Relaxed structures: P63/mmc Mg(0001) on R-3c Zr3O(0001)

13 cells of Mg(0001) on 4 of Zr3O(0001), with [52-70] along [1-210]; the film is strained by −0.4% and −0.4% in the plane and +0.3% along its normal. The learned potential PET-MAD placed the film on the substrate, for up to three pairs of terminations. DFT then relaxed up to 6 Å on each side of the interface, with the rest of the substrate held and the rest of the film rigid, and the same atoms of each slab alone.

The interface (Mg65O20Zr60), relaxed in r2SCAN+rVV10:
145
Lattice="11.2873 0 0 -5.6436 9.7751 0 0 0 38.4" pbc="T T F"
O 2.824 1.625 7.066
O 8.467 1.625 7.066
O 0.002 6.513 7.066
O 5.646 6.513 7.066
Zr 3.704 0.042 8.071
Zr 9.348 0.042 8.071
Zr 1.01 1.647 8.075
Zr 6.654 1.647 8.075
Zr 3.751 3.182 8.078
Zr 9.395 3.182 8.078
Zr 0.882 4.929 8.071
Zr 6.526 4.929 8.071
Zr -1.812 6.535 8.075
Zr 3.832 6.535 8.075
Zr 0.929 8.069 8.078
Zr 6.573 8.069 8.078
O 0.004 3.254 9.348
O 5.648 3.254 9.348
O -2.818 8.141 9.348
O 2.826 8.141 9.348
Zr -0.888 1.625 10.595
Zr 4.755 1.625 10.595
Zr 1.851 3.298 10.601
Zr 7.495 3.298 10.601
Zr -0.966 4.83 10.598
Zr 4.678 4.83 10.598
Zr -3.71 6.513 10.595
Zr 1.934 6.513 10.595
Zr -0.97 8.185 10.601
Zr 4.673 8.185 10.601
Zr -3.787 9.717 10.598
Zr 1.856 9.717 10.598
O 0 0 11.881
O 5.644 0 11.881
O -2.822 4.888 11.881
O 2.822 4.888 11.881
Zr 3.785 0.039 13.176
Zr 9.428 0.039 13.176
Zr 0.963 1.591 13.176
Zr 6.606 1.591 13.176
Zr 3.718 3.258 13.176
Zr 9.361 3.258 13.176
Zr 0.963 4.926 13.176
Zr 6.607 4.926 13.176
Zr -1.859 6.478 13.176
Zr 3.785 6.478 13.176
Zr 0.896 8.146 13.176
Zr 6.54 8.146 13.176
O 2.821 1.63 14.463
O 8.466 1.623 14.483
O 0.003 6.523 14.482
O 5.636 6.516 14.486
Zr 4.676 1.683 15.737
Zr 1.854 3.203 15.745
Zr -3.702 9.771 15.739
Zr -0.962 1.677 15.764
Zr 7.501 3.19 15.79
Zr -0.864 4.896 15.779
Zr 4.752 4.882 15.769
Zr 1.883 6.562 15.763
Zr 7.484 6.573 15.783
Zr -0.967 8.108 15.77
Zr 4.669 8.127 15.771
Zr 1.916 9.751 15.762
O 5.652 3.247 17.038
O 0.007 3.272 17.033
O -2.836 8.145 17.039
O 2.822 8.147 17.077
Zr 3.719 0.001 18.309
Zr 9.275 0.117 18.296
Zr 6.461 1.541 18.302
Zr 0.935 1.655 18.304
Zr 3.784 3.219 18.306
Zr -1.865 3.332 18.294
Zr 1.074 4.831 18.297
Zr 6.627 4.853 18.3
Zr -1.924 6.496 18.294
Zr 3.903 6.562 18.296
Zr 0.913 7.989 18.303
Zr -4.719 8.295 18.301
Mg 1.668 0.272 20.944
Mg 4.628 1.315 20.945
Mg 7.806 2.058 20.934
Mg -0.566 2.498 20.936
Mg 2.225 3.379 20.942
Mg 5.247 4.179 20.943
Mg -2.811 4.905 20.927
Mg -0.005 5.742 20.933
Mg 6.347 6.921 20.947
Mg -1.818 8.059 20.934
Mg 2.852 6.386 21.034
Mg 1.271 9.051 21.026
Mg 4.399 9.124 21.029
Mg 9.351 1.338 23.54
Mg 7.129 3.71 23.531
Mg -1.111 4.341 23.53
Mg 4.939 5.93 23.55
Mg -3.176 6.656 23.534
Mg -0.151 7.443 23.535
Mg 6.311 0.739 23.589
Mg 1.081 2.084 23.552
Mg 4.072 2.94 23.556
Mg 1.873 5.118 23.588
Mg 2.839 8.171 23.602
Mg 5.953 8.859 23.589
Mg -2.313 9.687 23.556
Mg 1.524 0.399 26.143
Mg 4.563 1.151 26.143
Mg 7.602 1.903 26.143
Mg -0.647 2.655 26.143
Mg 2.392 3.407 26.143
Mg 5.431 4.159 26.143
Mg -2.817 4.911 26.143
Mg 0.222 5.663 26.143
Mg 3.26 6.415 26.143
Mg 6.299 7.167 26.143
Mg -1.949 7.919 26.143
Mg 1.09 8.671 26.143
Mg 4.129 9.422 26.143
Mg 6.301 0.649 28.745
Mg 9.34 1.401 28.745
Mg 1.092 2.153 28.745
Mg 4.131 2.905 28.745
Mg 7.17 3.657 28.745
Mg -1.079 4.409 28.745
Mg 1.96 5.161 28.745
Mg 4.999 5.913 28.745
Mg -3.25 6.665 28.745
Mg -0.211 7.417 28.745
Mg 2.828 8.168 28.745
Mg 5.867 8.92 28.745
Mg -2.381 9.672 28.745
Mg 1.524 0.399 31.366
Mg 4.563 1.151 31.366
Mg 7.602 1.903 31.366
Mg -0.646 2.655 31.366
Mg 2.393 3.407 31.366
Mg 5.432 4.159 31.366
Mg -2.817 4.91 31.366
Mg 0.222 5.662 31.366
Mg 3.261 6.414 31.366
Mg 6.3 7.166 31.366
Mg -1.949 7.918 31.366
Mg 1.09 8.67 31.366
Mg 4.129 9.422 31.366

The strained slab of P63/mmc Mg(0001) alone (Mg65), relaxed in r2SCAN+rVV10:
65
Lattice="11.2873 0 0 -5.6436 9.7751 0 0 0 24" pbc="T T F"
Mg 1.532 0.398 6.79
Mg 4.572 1.148 6.781
Mg 7.611 1.899 6.781
Mg -0.637 2.654 6.78
Mg 2.404 3.405 6.78
Mg 5.44 4.156 6.78
Mg -2.808 4.908 6.78
Mg 0.233 5.659 6.779
Mg 3.27 6.412 6.781
Mg 6.309 7.164 6.782
Mg -1.94 7.916 6.78
Mg 1.099 8.669 6.778
Mg 4.139 9.42 6.78
Mg 6.312 0.648 9.404
Mg 9.352 1.401 9.402
Mg 1.103 2.154 9.402
Mg 4.142 2.905 9.405
Mg 7.18 3.655 9.403
Mg -1.069 4.409 9.404
Mg 1.97 5.161 9.403
Mg 5.01 5.912 9.403
Mg -3.239 6.666 9.403
Mg -0.201 7.416 9.403
Mg 2.839 8.168 9.402
Mg 5.879 8.919 9.405
Mg -2.37 9.673 9.403
Mg 1.536 0.398 11.999
Mg 4.575 1.15 11.999
Mg 7.614 1.902 11.999
Mg -0.634 2.654 11.999
Mg 2.405 3.405 11.999
Mg 5.444 4.157 11.999
Mg -2.805 4.909 11.999
Mg 0.234 5.661 11.999
Mg 3.273 6.413 11.999
Mg 6.312 7.165 11.999
Mg -1.937 7.917 11.999
Mg 1.102 8.669 11.999
Mg 4.141 9.421 11.999
Mg 6.314 0.648 14.601
Mg 9.353 1.4 14.601
Mg 1.104 2.151 14.601
Mg 4.143 2.903 14.601
Mg 7.182 3.655 14.601
Mg -1.067 4.407 14.601
Mg 1.972 5.159 14.601
Mg 5.011 5.911 14.601
Mg -3.237 6.663 14.601
Mg -0.198 7.415 14.601
Mg 2.841 8.167 14.601
Mg 5.88 8.919 14.601
Mg -2.369 9.671 14.601
Mg 1.537 0.397 17.222
Mg 4.576 1.149 17.222
Mg 7.615 1.901 17.222
Mg -0.634 2.653 17.222
Mg 2.405 3.405 17.222
Mg 5.444 4.157 17.222
Mg -2.804 4.909 17.222
Mg 0.235 5.661 17.222
Mg 3.273 6.413 17.222
Mg 6.312 7.165 17.222
Mg -1.936 7.917 17.222
Mg 1.103 8.668 17.222
Mg 4.142 9.42 17.222

The interface (Mg65O20Zr60), relaxed in r2SCAN+rVV10:
145
Lattice="11.2873 0 0 -5.6436 9.7751 0 0 0 38.4" pbc="T T F"
Zr -1.857 3.268 7.547
Zr 3.787 3.268 7.547
Zr 0.932 4.859 7.545
Zr 6.576 4.859 7.545
Zr -4.679 8.156 7.547
Zr 0.965 8.156 7.547
Zr -1.889 9.747 7.545
Zr 3.754 9.747 7.545
Zr 0.948 1.639 7.552
Zr 6.591 1.639 7.552
Zr -1.874 6.527 7.552
Zr 3.769 6.527 7.552
O 0.003 3.255 8.843
O 5.647 3.255 8.843
O -2.819 8.142 8.843
O 2.825 8.142 8.843
Zr -0.89 1.628 10.075
Zr 4.754 1.628 10.075
Zr 1.849 3.297 10.088
Zr 7.493 3.297 10.088
Zr -0.962 4.829 10.086
Zr 4.682 4.829 10.086
Zr -3.712 6.515 10.075
Zr 1.932 6.515 10.075
Zr -0.972 8.185 10.088
Zr 4.671 8.185 10.088
Zr -3.784 9.716 10.086
Zr 1.86 9.716 10.086
O -0.002 0.003 11.365
O 5.641 0.003 11.365
O -2.824 4.89 11.365
O 2.82 4.89 11.365
Zr 3.785 0.039 12.664
Zr 9.428 0.039 12.664
Zr 0.963 1.591 12.664
Zr 6.606 1.591 12.664
Zr 3.718 3.258 12.664
Zr 9.361 3.258 12.664
Zr 0.963 4.926 12.664
Zr 6.607 4.926 12.664
Zr -1.859 6.478 12.664
Zr 3.785 6.478 12.664
Zr 0.896 8.146 12.664
Zr 6.54 8.146 12.664
O 2.82 1.632 13.968
O 8.462 1.628 13.968
O -0.001 6.519 13.964
O 5.646 6.516 13.968
Zr 1.94 0.009 15.275
Zr 4.671 1.677 15.264
Zr 10.305 1.685 15.275
Zr 1.851 3.23 15.254
Zr 7.498 3.215 15.265
Zr -0.898 4.9 15.258
Zr 4.75 4.887 15.259
Zr -3.78 6.56 15.259
Zr 1.849 6.558 15.259
Zr -0.954 8.102 15.266
Zr 4.68 8.087 15.277
Zr 1.919 9.768 15.254
O -0.016 3.271 16.523
O 5.641 3.263 16.539
O 2.825 8.135 16.524
O -2.809 8.158 16.526
Zr 0.901 1.605 17.756
Zr 6.597 1.618 17.773
Zr 3.746 3.263 17.773
Zr -1.872 3.378 17.832
Zr 0.967 4.836 17.794
Zr 6.585 4.919 17.77
Zr -1.949 6.523 17.803
Zr 3.667 6.471 17.829
Zr -4.702 8.211 17.768
Zr 0.981 8.207 17.796
Zr -1.786 9.717 17.829
Zr 3.807 9.764 17.756
O 11.28 0.005 18.773
O 5.68 0.025 19.048
O 2.808 4.846 19.057
O 8.433 4.907 19.053
Mg 0.607 3.059 20.53
Mg -1.294 5.23 20.467
Mg 1.774 6.053 20.461
Mg -3.297 7.727 20.537
Mg -0.475 8.295 20.462
Mg 2.682 8.792 20.533
Mg 2.834 1.108 20.558
Mg 5.815 1.453 20.61
Mg 8.911 1.907 20.569
Mg 4.015 4.039 20.596
Mg 7.127 4.306 20.602
Mg 5.193 6.787 20.564
Mg 0.002 0.013 20.713
Mg -0.97 3.529 23.097
Mg 2.111 4.266 23.085
Mg -2.999 5.856 23.086
Mg 0.013 6.545 23.099
Mg 3.129 7.189 23.095
Mg -2.101 8.894 23.098
Mg 0.935 9.497 23.083
Mg 9.553 0.457 23.162
Mg 1.266 1.326 23.16
Mg 4.332 2.076 23.162
Mg 7.359 2.726 23.163
Mg 5.294 5.034 23.159
Mg 6.165 8.063 23.163
Mg 0.017 0.016 25.703
Mg 3.056 0.768 25.703
Mg 6.094 1.52 25.703
Mg 9.133 2.272 25.703
Mg 0.885 3.024 25.703
Mg 3.924 3.776 25.703
Mg 6.963 4.528 25.703
Mg -1.286 5.279 25.703
Mg 1.753 6.031 25.703
Mg 4.792 6.783 25.703
Mg -3.456 7.535 25.703
Mg -0.417 8.287 25.703
Mg 2.621 9.039 25.703
Mg 9.568 0.515 28.305
Mg 1.319 1.267 28.305
Mg 4.358 2.019 28.305
Mg 7.397 2.771 28.305
Mg -0.851 3.523 28.305
Mg 2.188 4.275 28.305
Mg 5.226 5.027 28.305
Mg -3.022 5.779 28.305
Mg 0.017 6.531 28.305
Mg 3.056 7.283 28.305
Mg 6.095 8.035 28.305
Mg -2.154 8.787 28.305
Mg 0.885 9.539 28.305
Mg 0.017 0.015 30.927
Mg 3.055 0.767 30.927
Mg 6.094 1.519 30.927
Mg 9.133 2.271 30.927
Mg 0.885 3.023 30.927
Mg 3.924 3.775 30.927
Mg 6.963 4.527 30.927
Mg -1.286 5.279 30.927
Mg 1.753 6.031 30.927
Mg 4.792 6.783 30.927
Mg -3.457 7.535 30.927
Mg -0.418 8.287 30.927
Mg 2.621 9.038 30.927
